Relaxed structures: Pm-3m KMgF3(100) on R-3m Ba2NF(10-14)

2 cells of KMgF3(100) on 1 of Ba2NF(10-14), with [010] along [1-210]; the film is strained by +1.5% and +0.7% in the plane and −0.4% along its normal. The learned potential PET-MAD placed the film on the substrate, for up to three pairs of terminations. DFT then relaxed up to 6 Å on each side of the interface, with the rest of the substrate held and the rest of the film rigid, and the same atoms of each slab alone.

The interface (16 Ba, 38 F, 10 K, 10 Mg and 8 N atoms), relaxed in r2SCAN+rVV10:
82
Lattice="3.9768 0 0 0 8.0153 0 0 0 53.76" pbc="T T F"
Ba 0.005 0.511 7.004
Ba 3.97 4.147 7.23
F 2.002 6.34 7.192
N 1.993 2.205 7.352
F 0.005 0.23 9.799
Ba 1.984 2.364 9.894
N 0 4.272 9.915
Ba 1.987 6.12 10.018
Ba 0 4.276 12.717
F 1.988 2.158 12.798
N 1.988 6.165 12.798
Ba 0 0.039 12.878
Ba 1.988 6.249 15.54
N 0 0.123 15.62
F 0 4.131 15.62
Ba 1.988 2.012 15.701
Ba 0 0.207 18.363
N 1.988 2.096 18.443
F 1.988 6.104 18.443
Ba 0 3.985 18.524
Ba 1.988 2.18 21.186
F 0 0.061 21.266
N 0 4.069 21.266
Ba 1.988 5.958 21.346
Ba 0.002 4.122 23.996
N 1.998 5.956 24.081
F 1.998 1.999 24.21
Ba 0.008 7.864 24.162
N 0.013 0.005 26.76
Ba 1.999 6.091 26.869
Ba 1.999 1.8 26.951
F 0.013 3.938 26.995
Mg 0.013 7.959 28.898
F 2.002 3.942 28.96
Mg 0.013 3.96 29.026
F 0.013 5.925 29.026
F 0.013 1.992 29.06
F 2.002 7.982 29.106
K 2.003 1.922 31.02
F 0.014 3.964 30.987
K 2.004 5.985 31.006
F 0.014 7.952 30.966
Mg 0.015 7.956 32.945
F 0.015 1.946 32.957
F 2.003 3.949 32.956
Mg 0.015 3.951 32.959
F 0.015 5.953 32.961
F 2.003 7.957 32.961
K 2.004 1.943 34.929
F 0.016 3.946 34.929
K 2.004 5.95 34.929
F 0.016 7.954 34.929
F 0.016 1.943 36.897
Mg 0.016 3.946 36.897
F 2.004 3.946 36.897
F 0.016 5.95 36.897
Mg 0.016 7.954 36.897
F 2.004 7.954 36.897
K 2.004 1.943 38.864
F 0.016 3.946 38.864
K 2.004 5.95 38.864
F 0.016 7.954 38.864
F 0.016 1.943 40.832
Mg 0.016 3.946 40.832
F 2.004 3.946 40.832
F 0.016 5.95 40.832
Mg 0.016 7.954 40.832
F 2.004 7.954 40.832
K 2.001 1.939 42.792
F 0.014 3.946 42.807
K 2.001 5.947 42.792
F 0.014 7.954 42.807
F 0.015 1.943 44.771
Mg 0.013 3.946 44.789
F 2.002 3.946 44.772
F 0.015 5.95 44.771
Mg 0.013 7.954 44.789
F 2.002 7.954 44.772
K 2.003 1.941 46.668
K 2.003 5.949 46.668
F 0.012 3.947 46.756
F 0.012 7.954 46.756

The strained slab of Pm-3m KMgF3(100) alone (30 F, 10 K and 10 Mg atoms), relaxed in r2SCAN+rVV10:
50
Lattice="3.9768 0 0 0 8.0153 0 0 0 32" pbc="T T F"
F 0.015 1.92 7.114
F 2.005 3.924 7.094
F 0.015 5.928 7.114
F 2.005 7.931 7.094
Mg 0.017 3.924 7.211
Mg 0.017 7.932 7.211
K 2.007 1.919 9.082
F 0.018 3.924 9.14
K 2.007 5.927 9.082
F 0.018 7.931 9.14
F 0.018 1.92 11.104
Mg 0.02 3.924 11.11
F 2.007 3.924 11.102
F 0.018 5.927 11.104
Mg 0.02 7.932 11.11
F 2.007 7.931 11.102
K 2.009 1.919 13.079
F 0.02 3.923 13.079
K 2.009 5.927 13.079
F 0.02 7.931 13.079
F 0.02 1.919 15.047
Mg 0.02 3.923 15.047
F 2.009 3.923 15.047
F 0.02 5.927 15.047
Mg 0.02 7.931 15.047
F 2.009 7.931 15.047
K 2.009 1.919 17.015
F 0.02 3.923 17.015
K 2.009 5.927 17.015
F 0.02 7.931 17.015
F 0.02 1.919 18.982
Mg 0.02 3.923 18.982
F 2.009 3.923 18.982
F 0.02 5.927 18.982
Mg 0.02 7.931 18.982
F 2.009 7.931 18.982
K 2.006 1.916 20.942
K 2.006 5.923 20.942
F 0.019 3.923 20.957
F 0.019 7.931 20.957
F 0.019 1.919 22.922
Mg 0.017 3.923 22.939
F 2.007 3.923 22.922
F 0.019 5.927 22.922
Mg 0.017 7.931 22.939
F 2.007 7.931 22.922
K 2.008 1.918 24.818
K 2.008 5.926 24.818
F 0.016 3.924 24.906
F 0.016 7.931 24.906

The interface (16 Ba, 38 F, 10 K, 10 Mg and 8 N atoms), relaxed in r2SCAN+rVV10:
82
Lattice="3.9768 0 0 0 8.0153 0 0 0 53.76" pbc="T T F"
Ba 0.005 0.511 6.641
F 2.002 6.34 6.828
Ba 3.97 4.147 6.867
N 1.993 2.205 6.989
F 0.005 0.23 9.435
Ba 1.984 2.364 9.531
N 0 4.272 9.551
Ba 1.987 6.12 9.655
F 1.988 2.158 12.434
Ba 0 4.276 12.354
N 1.988 6.165 12.434
Ba 0 0.039 12.515
Ba 1.988 6.249 15.177
N 0 0.123 15.257
Ba 1.988 2.012 15.337
F 0 4.131 15.257
Ba 0 0.207 17.999
N 1.988 2.096 18.08
F 1.988 6.104 18.08
Ba 0 3.985 18.16
Ba 1.988 2.18 20.822
F 0 0.061 20.902
N 0 4.069 20.902
Ba 1.988 5.958 20.983
Ba 3.975 4.131 23.657
N 1.979 5.977 23.73
F 1.98 2.009 23.836
Ba 3.971 7.883 23.777
N 3.973 0.034 26.4
Ba 1.981 6.122 26.494
Ba 1.98 1.79 26.6
F 3.974 3.966 26.652
F 1.977 1.957 29.293
F 1.976 5.875 29.304
K 3.965 3.934 29.377
K 3.964 7.908 29.378
Mg 1.976 1.911 31.272
F 3.965 1.913 31.284
F 1.976 3.911 31.303
Mg 1.976 5.914 31.277
F 3.964 5.911 31.298
F 1.976 7.921 31.28
F 1.975 1.901 33.256
K 3.965 3.908 33.268
F 1.975 5.918 33.258
K 3.964 7.916 33.264
Mg 1.975 1.903 35.232
F 3.963 1.903 35.232
F 1.975 3.907 35.232
Mg 1.975 5.91 35.232
F 3.963 5.91 35.232
F 1.975 7.914 35.232
F 1.975 1.903 37.199
K 3.963 3.907 37.199
F 1.975 5.91 37.199
K 3.963 7.914 37.199
Mg 1.975 1.903 39.167
F 3.963 1.903 39.167
F 1.975 3.907 39.167
Mg 1.975 5.91 39.167
F 3.963 5.91 39.167
F 1.975 7.914 39.167
F 1.975 1.903 41.135
K 3.963 3.907 41.135
F 1.975 5.91 41.135
K 3.963 7.914 41.135
Mg 1.975 1.904 43.103
F 3.961 1.902 43.113
F 1.971 3.907 43.111
Mg 1.975 5.912 43.103
F 3.961 5.91 43.113
F 1.971 7.914 43.111
F 1.973 1.902 45.074
K 3.96 3.905 45.132
F 1.973 5.91 45.074
K 3.96 7.913 45.132
Mg 1.971 1.903 47.004
Mg 1.971 5.911 47.004
F 3.96 1.904 47.121
F 1.966 3.905 47.1
F 3.96 5.911 47.121
F 1.966 7.913 47.1

The strained slab of Pm-3m KMgF3(100) alone (30 F, 10 K and 10 Mg atoms), relaxed in r2SCAN+rVV10:
50
Lattice="3.9768 0 0 0 8.0153 0 0 0 32" pbc="T T F"
F 1.97 1.885 7.094
F 1.968 5.895 7.094
K 3.959 3.886 7.183
K 3.958 7.896 7.181
Mg 1.97 1.885 9.055
F 3.958 1.885 9.081
F 1.969 3.889 9.079
Mg 1.969 5.893 9.055
F 3.957 5.893 9.081
F 1.969 7.897 9.081
F 1.97 1.887 11.042
F 1.97 5.893 11.042
K 3.957 3.886 11.057
K 3.959 7.896 11.057
Mg 1.971 1.885 13.017
F 3.959 1.885 13.017
F 1.971 3.889 13.017
Mg 1.971 5.893 13.017
F 3.959 5.893 13.017
F 1.971 7.897 13.017
F 1.971 1.885 14.985
K 3.959 3.889 14.985
F 1.971 5.893 14.985
K 3.959 7.897 14.985
Mg 1.971 1.885 16.952
F 3.959 1.885 16.952
F 1.971 3.889 16.952
Mg 1.971 5.893 16.952
F 3.959 5.893 16.952
F 1.971 7.897 16.952
F 1.971 1.885 18.92
K 3.959 3.889 18.92
F 1.971 5.893 18.92
K 3.959 7.897 18.92
Mg 1.971 1.887 20.889
F 3.957 1.885 20.898
F 1.967 3.889 20.896
Mg 1.971 5.894 20.889
F 3.957 5.892 20.898
F 1.967 7.897 20.896
F 1.969 1.885 22.859
K 3.956 3.888 22.917
F 1.969 5.893 22.859
K 3.956 7.895 22.917
Mg 1.967 1.885 24.789
Mg 1.967 5.893 24.789
F 3.956 1.886 24.907
F 1.962 3.888 24.885
F 3.956 5.894 24.907
F 1.962 7.895 24.885
